Relaxed structures: P-6m2 NbN(10-10) on R-3m Bi2Se3(0001)

9 cells of NbN(10-10) on 5 of Bi2Se3(0001), with [1-213] along [1-210]; the film is strained by +1.2% and −3.4% in the plane and +0.7% along its normal. The learned potential PET-MAD placed the film on the substrate, for up to three pairs of terminations. DFT then relaxed up to 6 Å on each side of the interface, with the rest of the substrate held and the rest of the film rigid, and the same atoms of each slab alone.

The interface (30 Bi, 45 N, 45 Nb and 45 Se atoms), relaxed in r2SCAN+rVV10:
165
Lattice="4.1476 0 0 -2.0738 17.9595 0 0 0 53.76" pbc="T T F"
Se 0.008 0.007 6.743
Se 2.082 3.599 6.743
Se 0.008 7.191 6.743
Se 2.082 10.782 6.743
Se 0.008 14.374 6.743
Bi 2.08 1.204 8.281
Bi 0.006 4.795 8.281
Bi 2.08 8.387 8.281
Bi 0.006 11.979 8.281
Bi 2.08 15.571 8.281
Se 0.005 2.398 10.218
Se 2.079 5.99 10.218
Se 0.005 9.582 10.218
Se 2.079 13.174 10.218
Se 0.005 16.766 10.218
Bi 0 0 12.137
Bi 2.074 3.592 12.137
Bi 0 7.184 12.137
Bi 2.074 10.776 12.137
Bi 0 14.368 12.137
Se 2.074 1.197 13.696
Se 0 4.789 13.696
Se 2.074 8.381 13.696
Se 0 11.973 13.696
Se 2.074 15.565 13.696
Se 0 2.395 16.442
Se 2.074 5.987 16.442
Se 0 9.578 16.442
Se 2.074 13.17 16.442
Se 0 16.762 16.442
Bi 0 0 18.001
Bi 2.074 3.592 18.001
Bi 0 7.184 18.001
Bi 2.074 10.776 18.001
Bi 0 14.368 18.001
Se 2.074 1.197 19.937
Se 0 4.789 19.937
Se 2.074 8.381 19.937
Se 0 11.973 19.937
Se 2.074 15.565 19.937
Bi 0 2.395 21.872
Bi 2.074 5.987 21.872
Bi 0 9.578 21.872
Bi 2.074 13.17 21.872
Bi 0 16.762 21.872
Se 0 0 23.431
Se 2.074 3.592 23.431
Se 0 7.184 23.431
Se 2.074 10.776 23.431
Se 0 14.368 23.431
Se 2.074 1.197 26.177
Se 0 4.789 26.177
Se 2.074 8.381 26.177
Se 0 11.973 26.177
Se 2.074 15.565 26.177
Bi 0 2.395 27.736
Bi 2.074 5.987 27.736
Bi 0 9.578 27.736
Bi 2.074 13.17 27.736
Bi 0 16.762 27.736
Se 0.012 -0.002 29.65
Se 2.097 10.779 29.65
Se 2.072 3.596 29.657
Se -0.02 7.181 29.652
Se -0.026 14.368 29.664
Bi 2.059 1.193 31.573
Bi 0.008 4.789 31.575
Bi 2.061 8.375 31.578
Bi -0.002 11.966 31.567
Bi 2.074 15.566 31.584
Se 0.018 2.391 33.118
Se 2.077 5.997 33.122
Se -0.04 9.568 33.127
Se 2.119 13.172 33.111
Se -0.048 16.773 33.136
N 1.269 1.163 36.091
N 3.323 3.164 36.11
N 1.25 5.144 36.108
N -0.805 7.147 36.091
N 1.275 9.143 36.095
N -0.815 11.146 36.095
N 1.246 13.133 36.118
N -0.815 15.123 36.094
N 1.275 17.126 36.096
Nb 3.334 1.161 36.711
Nb 1.263 3.158 36.718
Nb 3.335 5.152 36.717
Nb 1.26 7.15 36.711
Nb -0.814 9.144 36.696
Nb 1.262 11.139 36.721
Nb -0.811 13.134 36.714
Nb 1.261 15.13 36.72
Nb -0.814 17.127 36.696
N 2.299 0.164 38.471
N 0.224 2.159 38.476
N 2.296 4.155 38.481
N 0.223 6.151 38.477
N 2.3 8.146 38.472
N 0.225 10.141 38.473
N 2.297 12.136 38.48
N 0.222 14.134 38.48
N -1.849 16.128 38.474
Nb 0.225 0.163 39.333
Nb 2.298 2.158 39.336
Nb 0.223 4.155 39.338
Nb 2.298 6.152 39.336
Nb 0.225 8.146 39.333
Nb 2.299 10.14 39.335
Nb 0.224 12.136 39.337
Nb 2.297 14.133 39.337
Nb 0.225 16.129 39.334
N 1.261 1.162 41.057
N 3.335 3.158 41.057
N 1.261 5.153 41.057
N -0.813 7.149 41.057
N 1.261 9.144 41.057
N -0.813 11.14 41.057
N 1.261 13.135 41.057
N -0.813 15.131 41.057
N 1.261 17.126 41.057
Nb 3.333 1.163 41.923
Nb 1.259 3.158 41.923
Nb 3.333 5.154 41.923
Nb 1.259 7.149 41.923
Nb -0.815 9.145 41.923
Nb 1.259 11.14 41.923
Nb -0.815 13.136 41.923
Nb 1.259 15.131 41.923
Nb -0.815 17.127 41.923
N 2.294 0.166 43.63
N 0.22 2.161 43.63
N 2.294 4.157 43.63
N 0.22 6.152 43.63
N 2.294 8.148 43.63
N 0.22 10.143 43.63
N 2.294 12.139 43.63
N 0.22 14.134 43.63
N -1.854 16.13 43.63
Nb 0.221 0.165 44.505
Nb 2.295 2.161 44.505
Nb 0.221 4.156 44.505
Nb 2.295 6.152 44.505
Nb 0.221 8.147 44.505
Nb 2.295 10.143 44.505
Nb 0.221 12.138 44.505
Nb 2.295 14.133 44.505
Nb 0.221 16.129 44.505
N 1.26 1.162 46.184
N 3.333 3.158 46.184
N 1.259 5.153 46.184
N -0.814 7.149 46.184
N 1.26 9.144 46.184
N -0.814 11.14 46.184
N 1.26 13.135 46.184
N -0.814 15.131 46.184
N 1.259 17.126 46.184
Nb 3.336 1.166 47.064
Nb 1.262 3.162 47.064
Nb 3.336 5.157 47.064
Nb 1.262 7.153 47.064
Nb -0.812 9.148 47.064
Nb 1.262 11.144 47.064
Nb -0.812 13.139 47.064
Nb 1.262 15.135 47.064
Nb -0.812 17.13 47.064

The strained slab of P-6m2 NbN(10-10) alone (45 N and 45 Nb atoms), relaxed in r2SCAN+rVV10:
90
Lattice="4.1476 0 0 -2.0738 17.9595 0 0 0 24" pbc="T T F"
N 1.261 1.159 6.511
N 3.334 3.154 6.511
N 1.26 5.15 6.511
N -0.813 7.146 6.511
N 1.261 9.141 6.511
N -0.813 11.136 6.511
N 1.26 13.132 6.511
N -0.813 15.127 6.511
N 1.26 17.123 6.511
Nb 3.334 1.16 7.134
Nb 1.26 3.155 7.134
Nb 3.334 5.151 7.134
Nb 1.26 7.146 7.134
Nb -0.814 9.142 7.134
Nb 1.26 11.137 7.134
Nb -0.814 13.133 7.134
Nb 1.26 15.128 7.134
Nb -0.814 17.124 7.134
N 2.296 0.163 8.897
N 0.222 2.158 8.897
N 2.296 4.154 8.897
N 0.222 6.149 8.897
N 2.296 8.145 8.897
N 0.222 10.14 8.897
N 2.296 12.136 8.897
N 0.222 14.131 8.897
N -1.852 16.127 8.897
Nb 0.223 0.162 9.758
Nb 2.296 2.158 9.758
Nb 0.222 4.153 9.757
Nb 2.296 6.149 9.758
Nb 0.223 8.144 9.757
Nb 2.296 10.14 9.758
Nb 0.222 12.135 9.758
Nb 2.296 14.131 9.758
Nb 0.222 16.126 9.757
N 1.259 1.161 11.476
N 3.333 3.157 11.476
N 1.259 5.152 11.476
N -0.815 7.148 11.476
N 1.259 9.143 11.476
N -0.815 11.139 11.476
N 1.259 13.134 11.476
N -0.815 15.13 11.476
N 1.259 17.125 11.476
Nb 3.33 1.162 12.343
Nb 1.256 3.157 12.343
Nb 3.33 5.153 12.343
Nb 1.257 7.148 12.343
Nb -0.817 9.144 12.343
Nb 1.257 11.139 12.343
Nb -0.817 13.135 12.343
Nb 1.256 15.13 12.343
Nb -0.817 17.126 12.343
N 2.291 0.165 14.05
N 0.218 2.16 14.05
N 2.291 4.156 14.05
N 0.218 6.151 14.05
N 2.291 8.147 14.05
N 0.218 10.142 14.05
N 2.291 12.138 14.05
N 0.218 14.133 14.05
N -1.856 16.129 14.05
Nb 0.218 0.164 14.925
Nb 2.292 2.16 14.925
Nb 0.219 4.155 14.925
Nb 2.292 6.151 14.925
Nb 0.218 8.146 14.925
Nb 2.292 10.142 14.925
Nb 0.219 12.137 14.925
Nb 2.292 14.133 14.925
Nb 0.218 16.128 14.925
N 1.257 1.161 16.603
N 3.331 3.157 16.603
N 1.257 5.152 16.603
N -0.817 7.148 16.603
N 1.257 9.143 16.603
N -0.817 11.139 16.603
N 1.257 13.134 16.603
N -0.817 15.13 16.603
N 1.257 17.125 16.603
Nb 3.333 1.165 17.484
Nb 1.26 3.161 17.484
Nb 3.333 5.156 17.484
Nb 1.26 7.152 17.484
Nb -0.814 9.147 17.484
Nb 1.26 11.143 17.484
Nb -0.814 13.138 17.484
Nb 1.26 15.134 17.484
Nb -0.814 17.129 17.484
